Relaxed structures from a DFT study of a regular Al-O bond near the interface of amorphous Al2O3 on amorphous InGaZnO4

They can include metastable forms and reference structures, such as a clean host or a free molecule. Learned potentials proposed many of the starting structures, and made any amorphous part.

A reaction's end (Al52Ga20H2In20O158Zn20), relaxed in HSE06:
272
Lattice="11 0 0 0 11 0 0 0 25.6374" pbc="T T T"
O 0.237 9.903 0.236
Ga 8.269 3.746 0.258
O 7.565 9.425 0.284
H 8.986 0.37 0.441
In 2.588 3.949 0.503
Zn 6.784 0.172 0.56
O 5.672 7.179 0.606
Zn 3.586 0.526 0.668
H 8.96 0.931 0.951
O 8.98 5.317 1.002
Ga 5.68 5.308 1.075
In 10.959 6.109 1.118
In 3.571 7.525 1.068
O 1.382 7.693 1.093
In 9.398 9.039 1.137
O 5.871 3.232 1.168
O 3.828 5.402 1.307
O 3.346 9.755 1.546
O 3.059 2.204 1.612
O 9.032 2.705 1.615
Zn 10.959 2.855 1.637
O 0.389 0.931 1.75
Zn 1.476 9.628 1.804
O 5.6 0.318 2.115
O 0.897 4.445 2.189
Ga 5.835 2.068 2.541
O 9.718 7.447 2.537
O 8.92 10.352 2.779
O 6.408 5.587 2.857
Zn 8.457 5.72 2.86
O 4.386 7.728 3.08
Ga 10.468 0.242 3.179
Ga 2.911 1.989 3.412
In 4.398 9.9 3.386
Zn 8.836 2.791 3.548
O 0.52 9.668 3.518
O 1.176 6.689 3.708
O 7.162 1.888 3.81
O 4.656 2.649 3.871
Zn 5.053 4.671 4.003
Ga 1.388 4.835 3.956
Ga 10.832 7.915 3.952
O 2.991 0.307 4.091
O 9.23 4.526 4.23
Zn 2.987 7.099 4.293
In 6.11 7.384 4.301
O 1.72 2.959 4.366
O 6.17 9.459 4.355
O 10.113 1.484 4.457
In 7.645 10.893 4.45
O 3.252 5.15 4.566
Zn 1.734 10.117 5.019
O 7.946 6.969 5.108
O 3.102 8.796 5.181
Ga 5.745 2.342 5.503
O 6.214 4.147 5.526
Zn 0.124 2.765 5.636
O 10.724 8.047 5.746
O 0.825 4.798 5.837
In 8.246 5.035 5.943
O 8.929 10.147 5.905
O 6.707 0.921 6.11
O 5.141 6.796 6.113
In 2.78 3.935 6.303
O 4.148 2.237 6.548
Zn 0.337 6.442 6.684
In 8.781 8.208 6.711
O 1.019 10.65 6.767
In 3.999 8.252 6.971
Zn 2.786 0.84 7.098
O 9.755 2.487 7.148
In 9.974 0.385 7.161
O 1.494 2.459 7.171
Zn 5.638 5.332 7.379
O 9.462 6.234 7.379
O 4.271 10.338 7.378
O 1.859 7.536 7.597
O 7.455 4.43 7.785
Ga 0.942 9.13 7.84
In 6.43 10.809 7.819
O 3.968 4.438 7.946
O 7.063 8.786 7.86
In 8.051 2.56 8.538
Ga 4.368 2.681 8.51
O 10.22 8.906 8.471
O 8.393 0.377 8.567
O 6.045 1.9 8.674
In 0.247 3.032 8.768
Zn 8.574 5.523 9.005
O 3.313 1.135 9.091
O 4.248 8.268 9.086
O 10.901 0.982 9.323
O 5.919 6.044 9.295
O 2.002 9.682 9.334
Ga 3.902 10.16 9.252
O 9.465 3.825 9.639
Zn 2.272 7.52 9.579
In 6.327 8.082 9.664
Zn 1.621 0.473 9.993
O 1.623 3.9 10.016
O 5.647 10.408 9.958
Ga 10.002 7.961 10.081
O 8.34 7.08 10.213
O 4.475 3.393 10.361
Ga 4.697 5.249 10.385
O 0.476 6.944 10.413
In 9.347 0.247 10.536
Zn 5.999 1.405 10.587
O 7.931 1.784 10.724
O 3.197 6.362 10.792
Ga 2.818 2.999 11.167
O 9.746 9.372 11.301
O 2.075 1.389 11.596
In 1.196 5.342 11.621
In 9.151 3.11 11.7
O 3.412 9.321 11.829
O 5.408 5.893 12.046
Zn 7.501 6.377 11.982
Ga 4.22 7.482 11.992
O 5.924 8.412 11.984
O 5.184 1.224 12.292
O 10.952 3.701 12.3
Zn 5.069 10.306 12.264
O 10.085 1.025 12.495
O 2.804 4.192 12.539
O 8.083 4.657 12.475
Ga 0.89 1.236 12.967
Ga 9.806 8.92 13.104
O 8.3 7.784 13.253
Ga 2.3 9.112 13.308
Zn 4.328 4.847 13.445
O 0.546 8.282 13.427
O 3.244 7.35 13.518
Ga 5.944 2.014 13.715
O 0.587 5.625 13.651
O 7.805 2.202 13.794
Ga 6.681 8.453 13.807
O 1.514 10.749 13.861
O 5.866 3.817 14.039
Al 0.053 4.012 14.099
Al 7.721 4.088 14.1
O 6.265 10.207 14.067
O 0.834 2.418 14.327
O 9.51 9.989 14.567
Al 0.641 6.995 14.659
In 9.288 1.091 14.789
O 9.411 3.85 14.857
O 7.433 5.6 15.069
O 3.085 9.238 15.097
O 5.716 7.617 15.235
O 4.109 5.698 15.342
Al 3.623 7.514 15.327
O 5.324 1.454 15.4
O 10.185 7.265 15.602
Al 1.916 10.448 15.613
Al 6.179 10.931 15.677
O 3.05 3.392 15.791
Al 5.8 5.715 15.849
O 1.961 6.777 15.756
O 0.667 4.259 16.012
Al 9.812 9.006 16.045
Al 1.373 2.513 16.06
Al 2.441 5.045 16.07
Al 8.625 6.513 16.055
O 7.822 0.32 16.223
O 2.213 0.998 16.292
O 8.166 8.274 16.339
Al 4.578 2.773 16.407
O 0.449 9.684 16.356
O 10.481 1.886 16.464
Al 9.773 3.582 16.669
O 5.715 4.123 16.792
O 5.514 9.755 16.792
Al 6.498 8.231 16.939
O 8.044 2.832 17.238
O 8.913 5.165 17.197
O 3.942 7.67 17.283
O 6.639 6.408 17.375
Al 7.257 4.351 17.627
O 2.712 10.176 17.692
Al 7.877 1.172 17.772
O 2.497 5.209 17.841
Al 4.167 9.318 17.837
O 4.257 1.95 17.917
O 1.509 2.594 18.031
Al 2.606 1.06 18.129
Al 0.972 9.598 18.068
Al 2.707 6.879 18.315
O 10.303 3.532 18.482
O 1.354 7.958 18.535
O 10.175 9.112 18.54
O 6.458 0.554 18.628
Al 10.865 1.807 18.636
Al 1.137 4.313 18.643
O 9.302 0.836 18.748
O 6.726 8.513 18.71
O 0.847 0.225 18.808
O 0.106 5.761 18.875
Al 9.444 5.072 19.204
Al 7.193 6.804 19.152
O 7.455 4.769 19.331
O 8.932 6.855 19.316
Al 10.685 7.455 19.26
Al 5.087 1.528 19.454
O 4.534 9.361 19.616
Al 9.467 10.319 19.635
Al 6.358 9.988 19.782
O 3.308 0.896 19.871
O 3.442 6.754 19.925
O 1.866 4.254 20.334
O 5.932 6.41 20.343
O 0.44 1.935 20.428
O 5.959 2.83 20.414
O 7.978 10.185 20.48
Al 0.963 0.215 20.696
Al 4.827 7.782 20.731
Al 6.13 4.644 20.781
O 2.037 9.758 20.81
O 5.549 0.38 20.859
O 9.767 4.727 20.928
Al 3.72 10.473 20.92
Al 2.932 5.495 21.043
O 0.097 7.49 20.984
O 10.429 10.393 21.06
O 6.18 8.815 21.437
Al 1.289 3.01 21.469
O 4.354 4.591 21.619
Al 6.578 1.7 21.778
Al 0.045 5.8 21.802
Al 1.643 8.188 21.757
O 3.595 8.272 21.987
O 1.812 6.301 22.137
Al 7.585 9.634 22.109
O 8.242 2.374 22.19
O 7.172 4.879 22.283
Al 8.857 4.227 22.371
O 1.008 0.474 22.499
O 2.674 2.469 22.5
O 0.437 3.994 22.625
O 3.838 10.936 22.717
Al 10.594 10.258 22.843
Al 4.12 3.391 22.901
O 6.987 0.129 22.968
O 9.042 9.084 22.963
O 5.589 2.434 23.077
O 9.771 5.966 23.064
Al 2.456 0.86 23.302
O 0.744 8.869 23.259
O 5.023 6.484 23.548
Al 4.133 7.942 23.617
Al 6.559 5.78 23.69
Al 5.337 10.847 23.654
Al 8.685 1.742 23.799
Al 9.27 7.481 23.755
O 9.984 0.545 24.086
O 9.305 3.555 24.149
O 7.571 7.175 24.171
O 5.37 9.154 24.225
Al 0.092 3.898 24.315
O 4.053 3.504 24.667
O 2.817 8.062 24.745
O 2.134 0.531 24.961
Al 5.711 2.686 24.979
Al 1.024 8.4 24.997
O 5.173 0.841 25.118
O 7.472 2.028 25.088
O 6.656 4.633 25.075
O 1.008 5.087 25.21
O 10.251 7.668 25.224
Al 6.547 8.215 25.178
O 0.506 2.535 25.339
Al 0.425 0.722 25.501

A reaction's end (Al52Ga20H2In20O158Zn20), relaxed in HSE06:
272
Lattice="11 0 0 0 11 0 0 0 25.6374" pbc="T T T"
H 9.954 0.669 0.225
Al 0.67 0.752 0.263
Ga 8.3 3.675 0.262
O 7.635 9.494 0.251
O 0.441 9.89 0.364
In 2.573 3.931 0.503
Zn 6.873 0.241 0.58
O 5.741 7.189 0.633
Zn 3.695 0.461 0.719
O 9.003 5.272 0.998
Ga 5.722 5.288 1.072
In 10.952 6.109 1.084
In 3.639 7.486 1.065
O 1.443 7.598 1.078
In 9.478 9.143 1.115
O 5.89 3.219 1.167
O 3.868 5.375 1.273
O 3.163 2.193 1.612
O 3.381 9.696 1.591
O 9.036 2.673 1.656
Zn 10.917 2.91 1.692
Zn 1.548 9.409 1.954
O 5.6 0.295 2.102
O 0.661 1.062 2.066
O 0.934 4.471 2.179
Ga 5.749 2.058 2.536
O 9.717 7.482 2.514
O 8.952 10.51 2.666
O 6.436 5.55 2.854
Zn 8.48 5.696 2.86
O 4.398 7.671 3.098
Ga 10.512 0.27 3.253
Ga 2.829 1.948 3.386
In 4.388 9.862 3.435
Zn 8.786 2.767 3.574
O 0.491 9.643 3.566
O 1.17 6.705 3.731
O 7.115 1.88 3.785
O 4.608 2.63 3.889
Zn 5.058 4.639 3.989
Ga 1.409 4.851 3.954
Ga 10.785 7.886 3.983
O 2.987 0.292 4.121
O 9.262 4.488 4.243
Zn 2.993 7.084 4.309
In 6.122 7.337 4.307
O 6.185 9.413 4.32
O 1.688 2.968 4.358
In 7.604 10.881 4.362
O 10.078 1.424 4.613
O 3.265 5.14 4.565
O 7.963 6.929 5.103
Zn 1.731 10.105 5.058
O 3.114 8.796 5.168
Ga 5.733 2.33 5.493
O 6.229 4.13 5.512
Zn 0.126 2.875 5.653
O 0.86 4.835 5.85
O 10.703 8.036 5.771
O 8.88 10.081 5.789
In 8.265 5.005 5.959
O 6.704 0.897 6.07
O 5.137 6.8 6.125
In 2.803 3.942 6.313
O 4.159 2.244 6.568
Zn 0.347 6.459 6.728
In 8.773 8.192 6.728
O 0.955 10.675 6.762
In 9.902 0.483 6.867
In 3.981 8.254 6.981
Zn 2.774 0.865 7.111
O 9.759 2.576 7.137
O 1.502 2.482 7.18
Zn 5.65 5.346 7.388
O 9.464 6.213 7.395
O 4.256 10.346 7.359
O 1.84 7.595 7.61
O 7.442 4.428 7.797
In 6.452 10.81 7.793
O 7.07 8.786 7.859
Ga 0.895 9.187 7.885
O 3.987 4.448 7.957
O 8.463 0.404 8.448
In 8.071 2.563 8.549
Ga 4.396 2.688 8.523
O 10.191 8.882 8.511
O 6.067 1.89 8.673
In 0.252 3.039 8.791
Zn 8.564 5.518 9.024
O 3.339 1.14 9.101
O 4.244 8.285 9.088
Ga 3.912 10.177 9.236
O 5.927 6.069 9.299
O 2 9.713 9.345
O 10.948 1.045 9.411
Zn 2.269 7.549 9.591
O 9.457 3.824 9.663
In 6.328 8.105 9.674
O 5.683 10.394 9.915
Zn 1.655 0.498 10.034
O 1.633 3.924 10.026
Ga 9.997 7.947 10.119
O 8.336 7.073 10.235
O 4.49 3.41 10.366
Ga 4.704 5.266 10.38
O 0.487 6.953 10.439
In 9.385 0.21 10.458
Zn 6.032 1.35 10.577
O 7.962 1.722 10.7
O 3.209 6.379 10.788
Ga 2.834 3.027 11.172
O 9.736 9.372 11.326
O 2.12 1.415 11.633
In 1.193 5.35 11.636
In 9.154 3.061 11.716
O 3.415 9.329 11.828
O 5.418 5.902 12.049
Zn 7.511 6.36 11.987
Ga 4.226 7.488 11.992
O 5.922 8.427 11.993
O 5.208 1.215 12.28
O 10.944 3.71 12.309
Zn 5.053 10.305 12.319
O 10.084 1.021 12.526
O 2.807 4.215 12.547
O 8.082 4.63 12.469
Ga 0.891 1.26 12.963
Ga 9.8 8.936 13.141
O 8.306 7.774 13.269
Ga 2.293 9.11 13.296
Zn 4.337 4.86 13.443
O 0.543 8.288 13.436
O 3.241 7.352 13.514
Ga 5.953 2.016 13.705
O 0.586 5.636 13.67
O 7.812 2.204 13.795
Ga 6.688 8.446 13.811
O 1.52 10.759 13.837
O 5.864 3.815 14.044
Al 0.043 4.024 14.104
Al 7.72 4.088 14.102
O 6.266 10.2 14.072
O 0.825 2.431 14.335
O 9.509 9.973 14.627
Al 0.64 7.01 14.676
In 9.302 1.075 14.778
O 9.406 3.872 14.87
O 7.426 5.601 15.073
O 3.104 9.253 15.08
O 5.709 7.617 15.238
O 4.105 5.703 15.342
Al 3.627 7.523 15.321
O 5.316 1.453 15.383
O 10.198 7.269 15.639
Al 1.927 10.463 15.574
Al 6.178 10.935 15.675
O 3.041 3.4 15.784
O 1.967 6.793 15.768
Al 5.793 5.716 15.853
O 0.663 4.269 16.031
Al 8.635 6.511 16.041
Al 1.364 2.523 16.06
Al 2.439 5.054 16.069
Al 9.822 9.002 16.141
O 7.812 0.34 16.219
O 2.201 1.004 16.279
O 8.154 8.255 16.338
O 0.492 9.678 16.324
Al 4.574 2.779 16.381
O 10.474 1.895 16.47
Al 9.762 3.59 16.676
O 5.707 4.122 16.792
O 5.522 9.758 16.794
Al 6.492 8.223 16.938
O 8.036 2.854 17.25
O 8.903 5.178 17.209
O 3.94 7.681 17.287
O 6.612 6.402 17.392
Al 7.243 4.372 17.636
O 2.731 10.192 17.69
Al 7.867 1.192 17.761
O 2.5 5.214 17.843
Al 4.176 9.325 17.835
O 4.241 1.945 17.883
O 1.504 2.595 18.031
Al 0.999 9.608 18.025
Al 2.597 1.063 18.107
Al 2.699 6.889 18.308
O 10.134 9.103 18.401
O 10.3 3.535 18.492
O 1.348 7.98 18.539
O 6.45 0.574 18.623
Al 10.861 1.806 18.625
Al 1.129 4.318 18.629
O 9.297 0.837 18.724
O 6.729 8.522 18.71
O 0.844 0.217 18.785
O 0.101 5.77 18.843
Al 9.443 5.083 19.202
Al 7.193 6.812 19.157
Al 10.688 7.455 19.243
O 7.451 4.789 19.345
O 8.934 6.873 19.33
Al 5.057 1.546 19.415
O 4.536 9.377 19.615
Al 9.458 10.298 19.559
Al 6.359 10.003 19.77
O 3.289 0.914 19.858
O 3.421 6.766 19.928
O 1.849 4.254 20.332
O 5.92 6.433 20.346
O 0.438 1.909 20.431
O 5.89 2.871 20.368
O 7.988 10.205 20.458
Al 0.984 0.198 20.676
Al 4.819 7.802 20.723
O 5.525 0.408 20.837
Al 6.115 4.674 20.79
O 2.074 9.757 20.821
O 9.781 4.742 20.925
O 10.475 10.299 20.948
Al 3.733 10.509 20.916
Al 2.924 5.493 21.039
O 0.125 7.478 20.967
O 6.171 8.855 21.43
Al 1.28 3 21.463
O 4.337 4.598 21.637
Al 6.502 1.75 21.703
Al 0.055 5.791 21.815
Al 1.681 8.163 21.752
O 3.609 8.242 22.003
O 8.147 2.45 22.082
Al 7.593 9.651 22.088
O 1.814 6.282 22.152
O 7.171 4.919 22.284
Al 8.856 4.251 22.364
O 0.973 0.411 22.517
O 2.651 2.436 22.508
O 0.427 3.96 22.634
Al 10.587 10.141 22.712
O 3.835 10.937 22.725
O 6.992 0.186 22.936
Al 4.09 3.384 22.907
O 9.045 8.993 22.867
O 5.576 2.443 23.067
O 9.773 5.941 23.079
Al 2.42 0.825 23.333
O 0.762 8.832 23.257
Al 8.446 1.707 23.643
O 5.042 6.482 23.594
Al 4.181 7.954 23.627
O 9.652 0.422 23.688
Al 6.579 5.784 23.72
Al 5.345 10.864 23.655
Al 9.285 7.461 23.765
O 9.294 3.469 24.124
O 7.599 7.168 24.217
O 5.429 9.167 24.217
Al 0.089 3.821 24.328
H 9.848 0.428 24.72
O 4.044 3.502 24.667
O 2.877 8.103 24.761
O 2.217 0.538 25.023
Al 5.688 2.689 24.993
Al 1.095 8.415 25.015
O 5.198 0.846 25.116
O 7.47 1.974 25.113
O 6.682 4.597 25.07
O 0.973 5.069 25.183
O 10.278 7.74 25.221
Al 6.601 8.249 25.207
O 0.622 2.534 25.427
